Relaxed structures from a DFT study of these cases:
- cleavage on the (110) plane of TiAl3 (I4/mmm); D022 structure
- the (110) surface of TiAl3 (I4/mmm); D022 structure, cut between atomic planes 1.35 Å apart, with Al outermost on one side and Ti and Al on the other

They can include metastable forms, forms that only their symmetry keeps from distorting, and reference structures, such as a clean host or a free molecule. Many lattices were held, and may come from another functional. Learned potentials proposed many of the starting structures, and made any amorphous part.

A slab (18 Al and 6 Ti atoms), relaxed in r2SCAN with the first 8 atoms held:
24
Lattice="5.0613 0 0 2.1765 4.5693 0 0 0 30.1" pbc="T T F"
Al 2.531 0 13.005
Al 1.088 2.285 13.005
Ti 0 0 14.356
Al 3.619 2.285 14.356
Al 2.531 0 15.707
Al 1.088 2.285 15.707
Al 0 0 17.057
Ti 3.619 2.285 17.057
Al 0 0 6.441
Al 1.088 2.285 7.657
Al 3.619 2.285 8.854
Ti 0 0 9.043
Al 2.531 0 10.233
Al 1.088 2.285 10.328
Ti 3.619 2.285 11.643
Al 0 0 11.678
Al 2.531 0 18.376
Al 1.088 2.285 18.435
Ti 0 0 19.789
Al 3.619 2.285 19.753
Al 2.531 0 20.99
Al 1.088 2.285 21.2
Ti 3.619 2.285 22.424
Al 2.531 0 23.53

A slab (18 Al and 6 Ti atoms), relaxed in r2SCAN with the first 6 atoms held:
24
Lattice="5.0613 0 0 2.1765 4.5693 0 0 0 28.7" pbc="T T F"
Ti 0 0 13.005
Al 3.619 2.285 13.005
Al 2.531 0 14.356
Al 1.088 2.285 14.356
Al 0 0 15.707
Ti 3.619 2.285 15.707
Al 1.088 2.285 6.471
Al 3.619 2.285 7.503
Ti 0 0 7.636
Al 2.531 0 8.807
Al 1.088 2.285 9.055
Al 0 0 10.312
Ti 3.619 2.285 10.3
Al 2.531 0 11.619
Al 1.088 2.285 11.684
Al 2.531 0 17.027
Al 1.088 2.285 17.092
Ti 0 0 18.411
Al 3.619 2.285 18.399
Al 2.531 0 19.657
Al 1.088 2.285 19.905
Ti 3.619 2.285 21.076
Al 0 0 21.209
Al 2.531 0 22.24

A slab (18 Al and 6 Ti atoms), relaxed in r2SCAN with the first 8 atoms held:
24
Lattice="5.0613 0 0 2.1765 4.5693 0 0 0 27.4" pbc="T T F"
Al 0 0 11.654
Ti 3.619 2.285 11.654
Al 2.531 0 13.005
Al 1.088 2.285 13.005
Ti 0 0 14.356
Al 3.619 2.285 14.356
Al 2.531 0 15.707
Al 1.088 2.285 15.707
Al 0 0 6.214
Ti 3.619 2.285 6.315
Al 2.531 0 7.521
Al 1.088 2.285 7.521
Ti 0 0 9.002
Al 3.619 2.285 8.96
Al 2.531 0 10.282
Al 1.088 2.285 10.282
Ti 3.619 2.285 17.046
Al 0 0 17.072
Al 2.531 0 18.399
Al 1.088 2.285 18.399
Ti 0 0 19.791
Al 3.619 2.285 19.946
Al 2.531 0 21.027
Al 1.088 2.285 21.027

A slab (18 Al and 6 Ti atoms), relaxed in r2SCAN with the first 6 atoms held:
24
Lattice="5.0613 0 0 2.1765 4.5693 0 0 0 28.7" pbc="T T F"
Ti 0 0 13.005
Al 3.619 2.285 13.005
Al 2.531 0 14.356
Al 1.088 2.285 14.356
Al 0 0 15.707
Ti 3.619 2.285 15.707
Al 2.462 1.702 7.011
Al 4.743 2.859 7.027
Ti 2.179 4.568 7.648
Al 2.531 0.004 9.026
Al 6.149 2.289 9.115
Ti 3.619 2.288 10.144
Al 5.061 0.003 10.334
Al 2.53 0 11.668
Al 1.089 2.285 11.703
Al 2.53 0 17.008
Al 1.089 2.285 17.043
Al 3.619 2.282 18.377
Ti 2.177 4.566 18.567
Al 4.708 4.565 19.596
Al 1.088 2.281 19.685
Ti 3.616 2.286 21.063
Al 1.157 0.582 21.701
Al 6.113 3.995 21.684

A slab (18 Al and 6 Ti atoms), relaxed in r2SCAN with the first 8 atoms held:
24
Lattice="5.0613 0 0 2.1765 4.5693 0 0 0 27.4" pbc="T T F"
Al 0 0 11.654
Ti 3.619 2.285 11.654
Al 2.531 0 13.005
Al 1.088 2.285 13.005
Ti 0 0 14.356
Al 3.619 2.285 14.356
Al 2.531 0 15.707
Al 1.088 2.285 15.707
Al 4.051 0.942 6.488
Al 2.59 3.255 6.492
Al 1.497 0.946 6.649
Ti 5.134 3.245 7.814
Al 2.976 1.875 8.761
Ti 0.072 0.042 9.005
Al 6.088 2.304 10.356
Al 4.699 4.505 10.358
Ti 3.621 2.284 17.039
Al 2.176 4.568 17.072
Al 1.093 2.282 18.399
Al 4.708 4.567 18.399
Ti 5.058 0.004 19.79
Al 3.615 2.289 19.938
Al 2.525 0.006 21.025
Al 6.145 2.29 21.025

A slab (36 Al and 12 Ti atoms), relaxed in r2SCAN with the first 16 atoms held:
48
Lattice="5.0613 0 0 -0.7082 9.1387 0 0 0 27.4" pbc="T T F"
Al 0 0 11.654
Ti 3.619 2.285 11.654
Al 2.177 4.569 11.654
Ti 0.734 6.854 11.654
Al 2.531 0 13.005
Al 1.088 2.285 13.005
Al -0.354 4.569 13.005
Al 3.265 6.854 13.005
Ti 0 0 14.356
Al 3.619 2.285 14.356
Ti 2.177 4.569 14.356
Al 0.734 6.854 14.356
Al 2.531 0 15.707
Al 1.088 2.285 15.707
Al -0.354 4.569 15.707
Al 3.265 6.854 15.707
Al 4.052 0.943 6.483
Al 2.589 3.26 6.491
Al 1.166 5.513 6.487
Al -0.296 7.828 6.492
Al 1.494 0.95 6.627
Al 3.671 5.519 6.639
Ti 0.067 3.252 7.815
Ti 2.245 7.826 7.814
Al 2.965 1.861 8.75
Al 0.089 6.437 8.755
Ti 0.079 0.04 9.003
Ti 2.252 4.605 9.005
Al 1.027 2.304 10.357
Al 4.7 4.506 10.362
Al 3.204 6.873 10.354
Al 1.817 9.075 10.364
Ti 3.618 2.286 17.039
Ti 0.734 6.855 17.04
Al 5.06 0 17.073
Al 2.175 4.569 17.073
Al 2.529 0.001 18.398
Al 1.088 2.284 18.398
Al 4.705 4.571 18.398
Al 3.265 6.853 18.398
Ti 2.172 4.567 19.797
Ti 4.349 9.136 19.796
Al 3.615 2.283 19.938
Al 0.73 6.852 19.938
Al 1.084 2.282 21.027
Al 4.702 4.568 21.024
Al 3.261 6.851 21.028
Al 1.818 9.137 21.024
